Relaxed point defects in SrSmInS3Se (Pnma)

Each is one defect in a periodic cell, named by the atoms that it adds and removes. Nearby atoms may have rearranged, and its site needn't be the most stable one. Unless it was free, the lattice is the bulk crystal's, which may come from another functional.

S in place of one In atom (In11S37Se12Sm12Sr12, charge +1), loosely relaxed in r2SCAN+rVV10:
84
Lattice="11.4789 0 0 0 12.109 0 0 0 14.4493" pbc="T T T"
Se 1.689 2.925 0.026
Se 1.682 11.196 0.029
Se 1.699 7.062 0.136
S 4.974 3.048 1.306
S 5.022 7.061 1.297
S 4.971 11.073 1.304
Sm 6.938 5.044 1.446
Sm 6.939 9.078 1.445
Sm 6.853 1.006 1.501
In 10.821 3.01 1.595
In 10.838 7.06 1.645
In 10.819 11.109 1.596
Sr 3.004 1.007 2.326
Sr 3.044 5.064 2.358
Sr 3.048 9.054 2.361
S 8.45 3.003 2.631
S 8.45 11.118 2.633
S 8.466 7.062 2.665
S 0.055 1.006 3.06
S 0.09 5.017 3.06
S 0.092 9.102 3.059
S 5.82 5.045 4.145
S 5.819 9.078 4.144
S 5.798 1.009 4.159
S 2.695 3.028 4.529
S 2.697 11.095 4.528
S 2.706 7.061 4.554
Sr 8.768 1.007 4.879
Sr 8.779 5.039 4.879
Sr 8.776 9.082 4.881
In 5.051 3.039 5.592
In 5.08 7.061 5.594
In 5.052 11.088 5.59
Sm 1.202 1.006 5.762
Sm 1.212 5.039 5.798
Sm 1.21 9.085 5.798
S 10.745 3.026 5.922
S 10.767 7.062 5.936
S 10.744 11.098 5.919
Se 7.4 3.035 7.105
Se 7.424 7.06 7.128
Se 7.401 11.093 7.105
Se 4.073 1.006 7.361
Se 4.077 5.049 7.366
Se 4.077 9.076 7.366
S 0.712 1.007 8.473
S 0.696 5.02 8.535
S 0.696 9.106 8.534
Sm 10.248 3.004 8.632
Sm 10.247 11.123 8.628
Sm 10.248 7.062 8.668
In 6.409 1.007 8.877
In 6.422 5.03 8.906
In 6.424 9.091 8.903
Sr 2.702 3.019 9.533
Sr 2.704 7.063 9.542
Sr 2.703 11.105 9.531
S 8.765 1.008 9.924
S 8.802 5.015 9.962
S 8.804 9.11 9.96
S 5.643 3.003 10.341
S 5.684 7.062 10.334
S 5.647 11.117 10.339
S 11.416 7.064 11.347
S 0.006 2.852 11.417
S -0.001 11.277 11.43
S 3.03 5.043 11.738
S 3.028 9.083 11.738
S 2.904 1.005 11.802
Sr 8.44 3.008 12.142
Sr 8.443 7.063 12.136
Sr 8.439 11.116 12.141
S 0.722 0.998 12.817
In 0.691 5.034 12.783
In 0.692 9.087 12.792
Sm 4.504 3.026 13.026
Sm 4.525 7.062 13.019
Sm 4.509 11.096 13.023
S 6.455 1.007 13.212
S 6.455 5.037 13.179
S 6.454 9.086 13.178
Se 9.943 1.005 14.169
Se 9.869 5.036 14.281
Se 9.863 9.091 14.283

Se in place of one Sr atom (In12S36Se13Sm12Sr11, charge +2), loosely relaxed in r2SCAN+rVV10:
84
Lattice="11.4789 0 0 0 12.109 0 0 0 14.4493" pbc="T T T"
Se 1.645 7.058 0.1
Se 1.779 2.837 0.349
Se 1.772 11.302 0.359
S 5.016 3.078 1.301
S 5.024 7.064 1.309
S 5.018 11.049 1.298
Sm 6.937 5.04 1.469
Sm 6.936 9.089 1.47
Sm 6.755 1.01 1.57
In 10.668 3.144 1.568
In 10.675 10.991 1.573
In 10.849 7.07 1.694
Se 2.236 1.017 1.911
Sr 3.098 5.029 2.4
Sr 3.099 9.101 2.402
S 8.451 2.973 2.722
S 8.482 7.064 2.669
S 8.456 11.16 2.722
S 0.287 1.011 2.977
S 0.092 5.016 3.052
S 0.097 9.115 3.057
S 5.84 1.008 4.225
S 5.828 5.046 4.151
S 5.83 9.081 4.151
S 2.699 3.01 4.506
S 2.704 7.064 4.544
S 2.702 11.118 4.509
Sr 8.774 5.034 4.909
Sr 8.776 9.092 4.907
Sr 8.655 1.01 5.064
In 5.032 3.024 5.568
In 5.07 7.063 5.583
In 5.033 11.104 5.571
Sm 1.336 1.009 5.85
Sm 1.223 5.023 5.772
Sm 1.224 9.105 5.774
S 10.782 2.963 5.88
S 10.772 7.063 5.859
S 10.782 11.166 5.88
Se 7.402 3.05 7.135
Se 7.406 7.062 7.103
Se 7.403 11.077 7.133
Se 4.076 1.008 7.399
Se 4.078 5.036 7.362
Se 4.074 9.087 7.364
S 0.702 5.043 8.482
Sm 10.21 7.063 8.549
S 0.701 9.082 8.483
S 0.724 1.008 8.551
Sm 10.261 3.024 8.607
Sm 10.261 11.1 8.608
In 6.436 1.007 8.895
In 6.404 5.04 8.891
In 6.403 9.078 8.887
Sr 2.697 7.062 9.537
Sr 2.72 3.026 9.565
Sr 2.721 11.097 9.563
S 8.809 1.007 9.931
S 8.782 5.041 9.901
S 8.778 9.083 9.902
S 5.635 7.061 10.337
S 5.679 11.102 10.349
S 5.678 3.019 10.351
S 11.359 7.061 11.196
S 11.43 3.079 11.366
S 11.429 11.045 11.366
S 3.02 1.006 11.836
S 3.007 5.003 11.859
S 3.006 9.122 11.86
Sr 8.391 7.063 12.043
Sr 8.436 3.034 12.091
Sr 8.439 11.092 12.092
In 0.614 1.006 12.634
In 0.606 5.188 12.65
In 0.605 8.933 12.647
Sm 4.618 3.01 13.041
Sm 4.549 7.063 13.05
Sm 4.623 11.115 13.036
S 6.538 1.008 13.238
S 6.499 5.061 13.184
S 6.501 9.062 13.183
Se 9.897 5.048 14.244
Se 9.903 9.092 14.243
Se 9.975 1.016 14.315

Se in place of one Sr atom (In12S36Se13Sm12Sr11, charge -2), loosely relaxed in r2SCAN+rVV10:
84
Lattice="11.4789 0 0 0 12.109 0 0 0 14.4493" pbc="T T T"
Se 1.557 3.155 0.052
Se 1.588 11.023 0.073
Se 1.673 7.076 0.153
Se 4.032 1.119 1.257
S 4.927 3.295 1.29
S 5.022 7.044 1.324
S 4.984 10.809 1.305
Sm 7.008 5.083 1.425
Sm 7 9.035 1.412
Sm 6.767 0.987 1.556
In 10.814 7.065 1.646
In 10.805 2.999 1.665
In 10.817 11.125 1.67
Sr 2.937 5.049 2.357
Sr 2.972 9.094 2.353
S 8.408 3.018 2.672
S 8.463 7.053 2.735
S 8.418 11.092 2.672
S 11.475 1.01 3.119
S 0.026 5.045 3.117
S 0.041 9.079 3.116
S 5.848 5.055 4.166
S 5.853 9.057 4.174
S 5.938 1.01 4.26
S 2.727 3.073 4.562
S 2.707 7.065 4.561
S 2.726 11.059 4.562
Sr 8.85 1.005 4.872
Sr 8.784 5.026 4.912
Sr 8.785 9.091 4.91
Sm 1.282 1.01 5.639
In 5.059 3.029 5.569
In 5.087 7.059 5.594
In 5.059 11.094 5.559
Sm 1.225 5.036 5.806
Sm 1.228 9.092 5.806
S 10.772 3.039 5.933
S 10.771 11.087 5.934
S 10.757 7.064 5.959
Se 7.424 3.048 7.126
Se 7.438 7.058 7.127
Se 7.423 11.078 7.128
Se 4.109 1.007 7.393
Se 4.098 5.065 7.397
Se 4.095 9.063 7.399
S 0.734 1.007 8.417
S 0.72 5.055 8.524
S 0.72 9.069 8.525
Sm 10.264 3.016 8.65
Sm 10.255 7.061 8.679
Sm 10.266 11.107 8.651
In 6.414 1.004 8.895
In 6.425 5.037 8.911
In 6.421 9.091 8.912
Sr 2.699 3.023 9.536
Sr 2.703 11.101 9.542
Sr 2.72 7.066 9.577
S 8.779 1.006 9.929
S 8.789 9.083 9.948
S 8.789 5.038 9.951
S 5.668 3.016 10.35
S 5.685 7.062 10.344
S 5.669 11.109 10.355
S 11.391 3.014 11.302
S 11.393 11.111 11.309
S 11.415 7.071 11.388
S 3.003 1.004 11.705
S 3.055 5.033 11.745
S 3.062 9.097 11.755
Sr 8.424 7.061 12.141
Sr 8.443 11.099 12.149
Sr 8.445 3.025 12.153
In 0.656 1.012 12.802
In 0.667 5.023 12.781
In 0.683 9.122 12.799
Sm 4.516 7.059 13.05
Sm 4.488 2.954 13.052
S 6.447 9.078 13.143
Sm 4.499 11.171 13.087
S 6.517 1.011 13.193
S 6.443 5.038 13.158
Se 9.836 1.007 14.299
Se 9.749 5.078 14.335
Se 9.773 9.055 14.326

Se in place of one Sr atom (In12S36Se13Sm12Sr11, charge -4), loosely relaxed in r2SCAN+rVV10:
84
Lattice="11.4789 0 0 0 12.109 0 0 0 14.4493" pbc="T T T"
Se 1.528 3.261 0.01
Se 1.715 7.057 0.193
Se 3.549 1.001 0.747
S 5.057 7.067 1.322
Sm 7.091 8.983 1.346
S 5.13 3.451 1.404
Sm 7.09 5.146 1.358
S 5.138 10.687 1.414
Sm 6.29 1.017 1.628
In 10.785 2.99 1.643
In 10.845 7.059 1.634
In 10.78 11.123 1.632
Sr 3.008 5.032 2.327
Sr 3.011 9.1 2.326
S 8.403 2.997 2.624
S 8.402 11.133 2.621
S 8.531 7.069 2.809
S 0.033 1.001 3.078
S 0.047 5.023 3.109
S 0.052 9.093 3.102
S 5.865 5.085 4.224
S 5.865 9.048 4.225
S 5.903 1.012 4.382
S 2.715 3.091 4.582
S 2.71 7.064 4.569
S 2.717 11.038 4.583
Sr 8.851 1.007 4.778
Sr 8.787 5.011 4.89
Sr 8.782 9.12 4.89
Sm 1.268 1.008 5.625
In 5.038 3.072 5.608
In 5.103 7.067 5.62
In 5.039 11.059 5.608
Sm 1.196 5.048 5.785
Sm 1.195 9.079 5.782
S 10.755 3.029 5.928
S 10.735 7.064 5.944
S 10.757 11.097 5.927
Se 7.421 3.049 7.143
Se 7.423 11.087 7.142
Se 7.461 7.067 7.167
Se 4.079 1.006 7.446
Se 4.081 5.067 7.433
Se 4.084 9.057 7.436
S 0.719 1.008 8.403
S 0.705 5.062 8.502
S 0.705 9.064 8.501
Sm 10.255 3.013 8.658
Sm 10.234 7.063 8.652
Sm 10.252 11.113 8.655
In 6.388 1.008 8.943
In 6.419 5.018 8.952
In 6.418 9.109 8.953
Sr 2.675 3.029 9.594
Sr 2.693 7.063 9.615
Sr 2.675 11.097 9.593
S 8.769 1.009 9.943
S 8.792 5.04 9.964
S 8.791 9.085 9.963
S 5.67 7.062 10.336
S 5.652 3.01 10.378
S 5.652 11.116 10.378
S 11.377 3.027 11.269
S 11.376 11.103 11.261
S 11.385 7.063 11.354
S 3 1.007 11.686
S 3.056 5.038 11.76
S 3.06 9.082 11.754
Sr 8.385 7.064 12.145
Sr 8.417 3.022 12.184
Sr 8.41 11.105 12.181
In 0.645 9.074 12.748
In 0.7 1.006 12.759
In 0.649 5.052 12.77
S 6.427 5.051 13.114
Sm 4.511 7.061 13.07
S 6.424 9.069 13.111
Sm 4.434 2.943 13.229
Sm 4.428 11.181 13.232
S 6.518 1.01 13.253
Se 9.957 1.012 14.209
Se 9.718 5.13 14.308
Se 9.732 9.031 14.309
Se 1.527 10.842 14.447

Se in place of one Sr atom (In12S36Se13Sm12Sr11, charge +1, atomic moments summing to 0.7 μB), relaxed in r2SCAN+rVV10:
84
Lattice="11.4789 0 0 0 12.109 0 0 0 14.4493" pbc="T T T"
Se 1.644 6.944 0.107
Se 1.653 10.988 0.082
Se 1.754 2.811 0.297
S 5.013 3.071 1.295
S 5.022 7.071 1.307
S 5.017 11.049 1.299
Sm 6.959 9.096 1.444
Sm 6.773 0.99 1.55
Sm 6.938 5.048 1.461
In 10.766 10.975 1.523
In 10.647 3.122 1.566
In 10.834 7.052 1.679
Se 2.297 1.267 2.019
Sr 3.088 5.014 2.406
Sr 3.066 9.139 2.358
S 8.432 2.978 2.731
S 8.474 7.058 2.695
S 8.512 11.162 2.7
S 0.305 1.027 2.941
S 0.089 4.995 3.057
S 0.09 9.085 3.066
S 5.838 9.088 4.148
S 5.843 1.022 4.225
S 5.832 5.047 4.154
S 2.702 7.078 4.537
S 2.703 11.129 4.52
S 2.723 3.067 4.626
Sr 8.774 5.04 4.914
Sr 8.784 9.104 4.897
Sr 8.67 1.013 5.041
In 5.08 3.035 5.608
In 5.072 7.071 5.573
In 5.035 11.108 5.562
Sm 1.326 1.018 5.844
Sm 1.207 5.057 5.796
Sm 1.224 9.118 5.763
S 10.779 2.981 5.909
S 10.762 7.075 5.887
S 10.782 11.175 5.87
Se 7.422 3.057 7.141
Se 7.414 7.069 7.105
Se 7.409 11.09 7.127
Se 4.088 1.008 7.408
Se 4.097 5.06 7.381
Se 4.085 9.086 7.363
S 0.725 1.015 8.54
S 0.708 5.055 8.512
S 0.709 9.087 8.467
Sm 10.277 3.031 8.645
Sm 10.227 7.08 8.592
Sm 10.256 11.1 8.604
In 6.429 1 8.91
In 6.423 5.053 8.901
In 6.398 9.087 8.893
Sr 2.707 7.065 9.542
Sr 2.727 3.026 9.559
Sr 2.711 11.092 9.554
S 8.804 1.008 9.93
S 8.8 5.048 9.929
S 8.767 9.091 9.902
S 5.688 3.023 10.347
S 5.659 7.057 10.336
S 5.673 11.104 10.353
S 11.372 7.162 11.259
S 11.391 11.045 11.3
S 11.447 3.048 11.418
S 3.034 1 11.788
S 3.011 4.996 11.82
S 3.051 9.069 11.759
Sr 8.436 3.02 12.109
Sr 8.395 7.076 12.069
Sr 8.429 11.087 12.104
In 0.591 5.218 12.616
In 0.649 0.904 12.695
In 0.689 9.068 12.776
Sm 4.595 2.999 13.031
Sm 4.528 7.051 13.038
Sm 4.554 11.089 13.05
S 6.502 0.994 13.224
S 6.481 5.053 13.176
S 6.466 9.063 13.168
Se 9.924 1.003 14.306
Se 9.854 5.033 14.256
Se 9.806 9.03 14.273

Se in place of one Sr atom (In12S36Se13Sm12Sr11, charge -1, atomic moments summing to 0.7 μB), loosely relaxed in r2SCAN+rVV10:
84
Lattice="11.4789 0 0 0 12.109 0 0 0 14.4493" pbc="T T T"
Se 1.613 3.197 0.064
Se 1.681 7.186 0.116
Se 1.775 11.323 0.198
Se 3.218 1.054 0.98
S 5.021 7.04 1.316
S 5.011 3.079 1.36
Sm 6.97 5.051 1.439
Sm 7.006 9.022 1.43
S 5.103 10.924 1.363
Sm 6.806 0.973 1.566
In 10.793 3.013 1.684
In 10.852 7.077 1.66
In 10.811 11.161 1.735
Sr 3.043 4.987 2.381
Sr 3.071 9.127 2.391
S 8.413 3.015 2.686
S 8.493 7.044 2.715
S 8.434 11.079 2.693
S 0.002 1.036 3.142
S 0.085 5.043 3.083
S 0.102 9.102 3.093
S 5.919 0.989 4.245
S 5.842 5.044 4.168
S 5.852 9.049 4.174
S 2.735 3.056 4.582
S 2.717 7.057 4.552
S 2.727 11.067 4.579
Sr 8.835 1.002 4.902
Sr 8.782 5.025 4.915
Sr 8.783 9.08 4.919
In 5.07 3.001 5.574
In 5.085 7.051 5.599
In 5.063 11.087 5.573
Sm 1.281 1.006 5.674
Sm 1.23 5.029 5.797
Sm 1.237 9.088 5.806
S 10.77 3.037 5.925
S 10.766 7.062 5.917
S 10.771 11.08 5.937
Se 7.425 3.028 7.134
Se 7.441 7.05 7.13
Se 7.427 11.071 7.142
Se 4.111 0.999 7.405
Se 4.109 5.061 7.398
Se 4.109 9.059 7.405
S 0.722 0.999 8.445
S 0.711 5.051 8.505
S 0.712 9.058 8.525
Sm 10.253 3.014 8.633
Sm 10.227 7.051 8.621
Sm 10.266 11.095 8.648
In 6.413 1 8.913
In 6.412 5.022 8.919
In 6.427 9.093 8.92
Sr 2.706 3.03 9.52
Sr 2.718 11.096 9.524
Sr 2.724 7.062 9.555
S 8.788 0.998 9.946
S 8.776 5.035 9.942
S 8.794 9.072 9.956
S 5.665 3.006 10.375
S 5.686 7.064 10.354
S 5.67 11.105 10.382
S 11.377 3.041 11.296
S 11.367 7.004 11.299
S 11.412 11.068 11.356
S 2.989 1.008 11.672
S 3.05 5.043 11.747
S 3.03 9.117 11.784
Sr 8.419 3.027 12.142
Sr 8.406 7.047 12.125
Sr 8.422 11.104 12.141
In 0.625 1.037 12.698
In 0.659 5.051 12.743
In 0.636 8.967 12.664
Sm 4.525 7.06 13.043
Sm 4.452 2.948 13.089
Sm 4.501 11.188 13.116
S 6.484 1.014 13.245
S 6.428 5.019 13.182
S 6.469 9.074 13.176
Se 9.885 1.041 14.302
Se 9.801 5.102 14.325
Se 9.923 9.186 14.309

Se in place of one Sr atom (In12S36Se13Sm12Sr11, charge -3, atomic moments summing to 0.7 μB), relaxed in r2SCAN+rVV10:
84
Lattice="11.4789 0 0 0 12.109 0 0 0 14.4493" pbc="T T T"
Se 1.573 3.194 0.038
Se 1.543 10.882 0.016
Se 1.689 7.049 0.169
Se 3.601 0.978 0.993
S 5.076 3.418 1.335
S 5.055 7.072 1.316
Sm 7.071 5.123 1.373
Sm 7.058 9.025 1.374
S 5.055 10.747 1.353
Sm 6.384 1.028 1.648
In 10.827 7.059 1.644
In 10.772 11.128 1.645
In 10.778 2.989 1.65
Sr 2.996 5.035 2.344
Sr 2.987 9.091 2.342
S 8.387 2.996 2.638
S 8.382 11.145 2.633
S 8.497 7.075 2.779
S 0.008 1.003 3.089
S 0.04 5.026 3.106
S 0.037 9.093 3.104
S 5.856 5.073 4.199
S 5.853 9.061 4.201
S 5.9 1.013 4.375
S 2.711 3.089 4.584
S 2.705 7.065 4.569
S 2.71 11.039 4.583
Sr 8.841 1.011 4.817
Sr 8.777 5.018 4.896
Sr 8.774 9.116 4.898
Sm 1.266 1.01 5.633
In 5.032 3.07 5.614
In 5.1 7.064 5.606
In 5.03 11.065 5.614
Sm 1.197 5.047 5.795
Sm 1.195 9.08 5.794
S 10.753 3.034 5.928
S 10.734 7.064 5.942
S 10.754 11.096 5.926
Se 7.417 3.049 7.142
Se 7.417 11.087 7.141
Se 7.451 7.068 7.15
Se 4.078 1.009 7.442
Se 4.085 5.067 7.424
Se 4.086 9.059 7.42
S 0.719 1.009 8.412
S 0.709 5.057 8.51
S 0.708 9.069 8.51
Sm 10.252 11.113 8.647
Sm 10.256 3.015 8.651
Sm 10.241 7.064 8.653
In 6.394 1.009 8.922
In 6.423 5.026 8.932
In 6.42 9.105 8.932
Sr 2.685 3.023 9.573
Sr 2.701 7.064 9.592
Sr 2.684 11.104 9.571
S 8.771 1.009 9.94
S 8.793 5.04 9.955
S 8.791 9.086 9.955
S 5.676 7.065 10.334
S 5.659 3.013 10.374
S 5.657 11.116 10.374
S 11.388 3.029 11.283
S 11.382 11.098 11.275
S 11.401 7.056 11.363
S 3.011 1.007 11.721
S 3.064 9.085 11.748
S 3.066 5.037 11.75
Sr 8.408 7.064 12.131
Sr 8.427 3.021 12.168
Sr 8.422 11.107 12.166
In 0.677 1.003 12.759
In 0.678 5.032 12.776
In 0.658 9.079 12.753
S 6.444 5.054 13.118
Sm 4.52 7.063 13.056
S 6.435 9.082 13.123
Sm 4.469 2.959 13.156
Sm 4.456 11.166 13.155
S 6.498 1.009 13.262
Se 9.938 1.009 14.227
Se 9.755 5.089 14.309
Se 9.741 9.028 14.312

Se in place of one Sm atom (In12S36Se13Sm11Sr12, charge +1), loosely relaxed in r2SCAN+rVV10:
84
Lattice="11.4789 0 0 0 12.109 0 0 0 14.4493" pbc="T T T"
Se 9.868 1.01 0.002
Se 1.649 7.058 0.142
Se 1.642 3.024 0.159
Se 1.642 11.098 0.161
S 5.006 3.02 1.278
S 4.989 7.063 1.301
S 5.007 11.108 1.276
Sm 6.948 1.009 1.441
Sm 6.915 5.046 1.447
Sm 6.916 9.08 1.446
In 10.76 3.145 1.602
In 10.761 10.982 1.601
In 10.801 7.065 1.655
Sr 3.022 5.027 2.345
Sr 3.023 9.099 2.346
Sr 3.062 1.008 2.362
S 8.436 3.035 2.707
S 8.421 7.064 2.69
S 8.437 11.092 2.706
S 0.084 1.009 3.121
S 0.053 5.051 3.119
S 0.055 9.077 3.121
S 5.759 1.008 4.124
S 5.753 5.011 4.147
S 5.753 9.112 4.142
S 2.628 2.937 4.598
S 2.682 7.063 4.553
S 2.629 11.189 4.595
Sr 8.604 1.008 4.938
Sr 8.752 5.065 4.876
Sr 8.755 9.063 4.874
Se 0.812 1.013 5.39
In 5.038 3.002 5.627
In 5.055 7.063 5.584
In 5.037 11.119 5.624
Sm 1.237 5.019 5.79
Sm 1.239 9.11 5.792
S 10.779 2.827 5.869
S 10.766 7.064 5.936
S 10.782 11.303 5.87
Se 7.54 3.117 7.086
Se 7.395 7.062 7.089
Se 7.541 11.007 7.085
Se 4.323 1.003 7.435
Se 4.082 5.037 7.361
Se 4.08 9.088 7.363
S 0.792 1.01 8.3
S 0.703 5.028 8.483
S 0.702 9.1 8.483
Sm 10.301 2.994 8.665
Sm 10.253 7.063 8.657
Sm 10.3 11.135 8.663
In 6.449 5.053 8.888
In 6.45 9.072 8.887
In 6.468 1.008 8.956
Sr 2.724 3.004 9.498
Sr 2.7 7.065 9.544
Sr 2.724 11.124 9.498
S 8.806 5.039 9.939
S 8.807 9.087 9.939
S 8.807 1.008 9.956
S 5.708 3.054 10.341
S 5.67 7.063 10.316
S 5.71 11.071 10.34
S 11.417 7.065 11.344
S 11.416 2.996 11.357
S 11.415 11.13 11.356
S 3.055 1.008 11.741
S 3.038 5.031 11.736
S 3.035 9.095 11.738
Sr 8.45 3.048 12.133
Sr 8.427 7.065 12.108
Sr 8.451 11.079 12.133
In 0.71 1.007 12.818
In 0.684 5.045 12.775
In 0.682 9.083 12.776
Sm 4.546 3.028 12.993
Sm 4.513 7.064 13.013
Sm 4.547 11.099 12.991
S 6.502 1.009 13.17
S 6.455 5.057 13.179
S 6.454 9.07 13.179
Se 9.806 5.075 14.303
Se 9.802 9.057 14.304

Se in place of one Sm atom (In12S36Se13Sm11Sr12, charge -1), loosely relaxed in r2SCAN+rVV10:
84
Lattice="11.4789 0 0 0 12.109 0 0 0 14.4493" pbc="T T T"
Se 1.66 3.035 0.083
Se 1.657 7.078 0.112
Se 1.665 11.101 0.097
S 5.001 3.037 1.282
S 5.007 7.083 1.267
S 4.988 11.113 1.284
Sm 6.923 1.02 1.442
Sm 6.933 5.06 1.425
Sm 6.935 9.108 1.427
In 10.79 3.014 1.636
In 10.8 11.153 1.644
In 10.817 7.098 1.666
Sr 3.025 5.058 2.334
Sr 3.005 9.078 2.306
Sr 2.966 1.053 2.431
S 8.413 3.057 2.66
S 8.441 7.086 2.664
S 8.428 11.117 2.688
S 0.03 1.032 3.032
S 0.059 5.061 3.058
S 0.065 9.129 3.104
S 5.862 1.013 4.133
S 5.851 5.084 4.121
S 5.859 9.074 4.128
S 2.704 3.092 4.48
S 2.685 7.082 4.531
S 2.752 11.073 4.469
Sr 8.915 1.08 4.854
Sr 8.784 5.086 4.882
Sr 8.831 9.096 4.863
In 4.988 3.057 5.472
In 5.041 7.068 5.549
In 5.107 11.097 5.518
Sm 1.184 4.961 5.77
Sm 1.276 9.142 5.843
S 10.789 7.115 5.929
S 10.659 3.138 5.966
S 10.842 11.217 5.991
Se 1.582 0.14 6.508
Se 7.277 2.968 7.093
Se 7.407 7.054 7.086
Se 7.484 11.073 7.067
Se 4.045 0.982 7.318
Se 4.105 9.087 7.343
Se 4.058 5.079 7.356
S 0.707 5.044 8.517
S 0.699 0.991 8.578
Sm 10.219 3.059 8.6
Sm 10.251 7.042 8.635
S 0.693 9.053 8.553
Sm 10.225 11.064 8.699
In 6.432 1.006 8.894
In 6.376 5.027 8.856
In 6.431 9.062 8.858
Sr 2.695 3.032 9.507
Sr 2.694 7.055 9.528
Sr 2.694 11.072 9.492
S 8.78 1.011 9.927
S 8.74 5.035 9.908
S 8.766 9.055 9.948
S 5.635 3.013 10.326
S 5.659 7.058 10.309
S 5.672 11.095 10.291
S 11.405 3.002 11.295
S 11.385 7.046 11.356
S 11.374 11.085 11.358
S 3.018 0.998 11.711
S 3.022 5.045 11.723
S 3.029 9.079 11.722
Sr 8.427 3.026 12.118
Sr 8.43 7.052 12.129
Sr 8.417 11.102 12.141
In 0.656 1.006 12.78
In 0.653 5.017 12.765
In 0.665 9.075 12.784
Sm 4.484 3.019 13.012
Sm 4.507 7.063 12.991
Sm 4.489 11.108 13.01
S 6.42 1.009 13.159
S 6.432 5.04 13.152
S 6.436 9.086 13.153
Se 9.763 1.023 14.231
Se 9.806 5.04 14.29
Se 9.807 9.096 14.321

Se in place of one Sm atom (In12S36Se13Sm11Sr12, charge -3), loosely relaxed in r2SCAN+rVV10:
84
Lattice="11.4789 0 0 0 12.109 0 0 0 14.4493" pbc="T T T"
Se 1.685 3.009 0.101
Se 1.681 7.035 0.102
Se 1.676 11.088 0.09
S 4.998 2.997 1.286
S 5.001 7.046 1.268
S 5.002 11.083 1.281
Sm 6.933 5.027 1.446
Sm 6.94 0.991 1.462
Sm 6.937 9.076 1.453
In 10.795 2.982 1.629
In 10.839 7.028 1.646
In 10.815 11.113 1.634
Sr 3.032 5.033 2.343
Sr 3.047 9.045 2.375
Sr 2.993 0.939 2.467
S 8.463 7.063 2.628
S 8.424 3.028 2.668
S 8.45 11.079 2.664
S 0.045 1.004 3.024
S 0.085 9.059 3.037
S 0.098 4.991 3.05
S 5.784 5.052 4.109
S 5.849 9.019 4.128
S 5.937 0.958 4.16
S 2.889 3.019 4.514
S 2.647 6.996 4.549
S 2.763 11.011 4.502
Sr 8.986 1.007 4.885
Sr 8.653 5.15 4.907
Sr 8.803 9.065 4.907
In 5.046 11.068 5.544
In 5.174 2.975 5.614
In 4.998 7.047 5.571
Sm 1.156 4.798 5.837
Sm 1.204 9.141 5.784
S 10.775 7.044 5.911
S 10.738 11.007 5.902
S 10.385 3.288 5.984
Se 1.715 1.945 6.31
Se 7.348 3.126 7.139
Se 7.377 7.076 7.114
Se 7.438 10.984 7.063
Se 4.054 5.105 7.385
Se 4.064 9.064 7.382
Se 4.322 0.951 7.485
S 0.658 1.017 8.478
S 0.704 9.069 8.52
Sm 10.246 11.081 8.543
Sm 10.237 3.051 8.636
S 0.683 5.067 8.571
Sm 10.239 7.057 8.604
In 6.453 0.989 8.921
In 6.369 5.043 8.9
In 6.419 9.093 8.866
Sr 2.703 2.985 9.363
Sr 2.683 7.062 9.516
Sr 2.679 11.124 9.477
S 8.778 0.992 9.91
S 8.756 5.062 9.947
S 8.785 9.071 9.93
S 5.659 7.076 10.339
S 5.66 3.05 10.386
S 5.675 11.039 10.383
S 11.396 11.111 11.312
S 11.37 3.027 11.363
S 11.387 7.064 11.358
S 3.016 1.004 11.702
S 3.021 5.025 11.696
S 3.017 9.081 11.72
Sr 8.397 3.022 12.103
Sr 8.429 7.065 12.12
Sr 8.416 11.088 12.093
In 0.659 1.006 12.766
In 0.672 5.028 12.77
In 0.651 9.099 12.756
Sm 4.477 3.012 12.995
Sm 4.494 7.049 12.987
Sm 4.495 11.097 12.999
S 6.424 0.998 13.176
S 6.435 5.043 13.182
S 6.438 9.061 13.189
Se 9.758 0.999 14.227
Se 9.804 5.04 14.3
Se 9.815 9.095 14.278

Se in place of one Sm atom (In12S36Se13Sm11Sr12, charge -2, atomic moments summing to 0.7 μB), loosely relaxed in r2SCAN+rVV10:
84
Lattice="11.4789 0 0 0 12.109 0 0 0 14.4493" pbc="T T T"
Se 1.675 3.015 0.098
Se 1.673 7.039 0.11
Se 1.67 11.082 0.088
S 4.992 3.006 1.283
S 5.005 7.043 1.27
S 5.004 11.084 1.281
Sm 6.935 5.019 1.441
Sm 6.939 9.068 1.441
Sm 6.931 0.996 1.456
In 10.803 2.978 1.643
In 10.802 11.112 1.639
In 10.827 7.031 1.655
Sr 3.019 5.037 2.329
Sr 2.981 0.951 2.448
Sr 3.039 9.057 2.365
S 8.428 3.016 2.676
S 8.452 7.05 2.651
S 8.429 11.074 2.666
S 0.038 0.991 3.032
S 0.079 5.002 3.079
S 0.074 9.062 3.051
S 5.818 5.048 4.125
S 5.849 9.026 4.12
S 5.889 0.982 4.153
S 2.802 3.029 4.489
S 2.668 7.013 4.546
S 2.738 11.03 4.5
Sr 8.939 0.969 4.875
Sr 8.761 5.074 4.885
Sr 8.786 9.052 4.905
In 5.023 11.063 5.515
In 5.135 3.008 5.569
In 5.023 7.054 5.564
Sm 1.2 9.155 5.779
Sm 1.217 4.897 5.855
S 10.787 7.03 5.925
S 10.704 10.997 5.933
S 10.59 3.118 5.957
Se 1.655 1.88 6.414
Se 7.407 3.085 7.096
Se 7.396 7.055 7.099
Se 7.37 11.05 7.073
Se 4.226 0.998 7.424
Se 4.079 5.068 7.364
Se 4.061 9.05 7.376
S 0.685 1.024 8.52
S 0.708 9.075 8.52
S 0.691 5.072 8.573
Sm 10.249 7.069 8.625
Sm 10.235 11.074 8.567
Sm 10.227 3.062 8.651
In 6.436 0.994 8.9
In 6.403 5.044 8.887
In 6.401 9.087 8.857
Sr 2.7 3.021 9.438
Sr 2.694 7.067 9.521
Sr 2.694 11.11 9.491
S 8.78 0.999 9.906
S 8.766 5.065 9.948
S 8.766 9.078 9.915
S 5.661 7.069 10.324
S 5.673 3.043 10.351
S 5.663 11.068 10.351
S 11.404 11.117 11.302
S 11.376 3.032 11.354
S 11.388 7.073 11.358
S 3.017 1.007 11.709
S 3.027 5.036 11.711
S 3.022 9.079 11.719
Sr 8.409 3.02 12.117
Sr 8.432 7.069 12.125
Sr 8.425 11.095 12.099
In 0.656 1.007 12.774
In 0.669 5.037 12.777
In 0.655 9.104 12.762
Sm 4.488 3.014 13
Sm 4.503 7.057 12.991
Sm 4.492 11.099 13.004
S 6.425 0.999 13.17
S 6.439 5.043 13.172
S 6.439 9.072 13.171
Se 9.762 0.998 14.23
Se 9.809 5.035 14.311
Se 9.811 9.095 14.287
